Relaxed structures from a DFT study of these cases:
- cleavage on the (211) plane of CaF2 (Fm-3m); fluorite-type structure
- the (211) surface of CaF2 (Fm-3m); fluorite-type structure, cut between atomic planes 1.11 Å apart, with Ca and F outermost on both sides

They can include metastable forms, forms that only their symmetry keeps from distorting, and reference structures, such as a clean host or a free molecule. Many lattices were held, and may come from another functional. Learned potentials proposed many of the starting structures, and made any amorphous part.

A slab (14 Ca and 28 F atoms), relaxed in r2SCAN with the first 12 atoms held:
42
Lattice="3.8431 0 0 0 9.4137 0 0 0 26.9" pbc="T T F"
Ca 0 0 11.797
F 0 2.353 11.797
F 0 7.06 11.797
F 1.922 3.922 12.906
Ca 1.922 6.276 12.906
F 1.922 8.629 12.906
F 0 0.784 14.016
Ca 0 3.138 14.016
F 0 5.491 14.016
Ca 1.922 0 15.125
F 1.922 2.353 15.125
F 1.922 7.06 15.125
F 1.922 3.922 6.217
F 1.922 8.255 6.258
Ca 1.922 6.183 6.515
F 0 5.524 7.305
F 0 0.891 7.359
Ca 0 3.094 7.388
Ca 1.922 9.392 8.263
F 1.922 2.399 8.472
F 1.922 6.938 8.585
F 0 3.949 9.543
F 0 8.6 9.515
Ca 0 6.285 9.675
F 1.922 0.768 10.665
Ca 1.922 3.1 10.685
F 1.922 5.453 10.744
F 0 3.961 16.179
Ca 0 6.313 16.237
F 0 8.645 16.257
Ca 1.922 3.129 17.247
F 1.922 0.813 17.408
F 1.922 5.464 17.38
F 0 2.476 18.338
F 0 7.015 18.45
Ca 0 0.021 18.66
Ca 1.922 6.32 19.534
F 1.922 3.889 19.618
F 1.922 8.523 19.563
Ca 0 3.23 20.407
F 0 1.158 20.664
F 0 5.491 20.705

A slab (14 Ca and 28 F atoms), relaxed in r2SCAN with the first 12 atoms held:
42
Lattice="3.8431 0 0 0 9.4137 0 0 0 26.9" pbc="T T F"
Ca 0 0.001 11.797
F 0 2.354 11.797
F 0 7.061 11.797
F 1.922 3.923 12.907
Ca 1.922 6.277 12.907
F 1.922 8.63 12.907
F 0 0.785 14.016
Ca 0 3.139 14.016
F 0 5.492 14.016
Ca 1.922 0.001 15.126
F 1.922 2.354 15.126
F 1.922 7.061 15.126
F 0 6.629 5.224
Ca 1.922 6.014 6.14
F 1.922 3.742 6.237
F 0 0.758 7.392
Ca 0 3.069 7.392
F 0 5.33 7.463
F 1.922 7.176 8.19
Ca 1.922 0.051 8.493
F 1.922 2.349 8.523
Ca 0 6.293 9.506
F 0 3.901 9.633
F 0 8.607 9.595
F 1.922 5.562 10.603
F 1.922 0.78 10.691
Ca 1.922 3.157 10.697
Ca 0 6.259 16.225
F 0 8.636 16.232
F 0 3.853 16.321
F 1.922 0.81 17.329
F 1.922 5.516 17.29
Ca 1.922 3.124 17.418
F 0 7.068 18.398
Ca 0 9.367 18.43
F 0 2.242 18.739
F 1.922 4.088 19.462
Ca 1.922 6.35 19.53
F 1.922 8.66 19.53
F 0 5.682 20.688
Ca 0 3.413 20.789
F 1.922 2.815 21.716
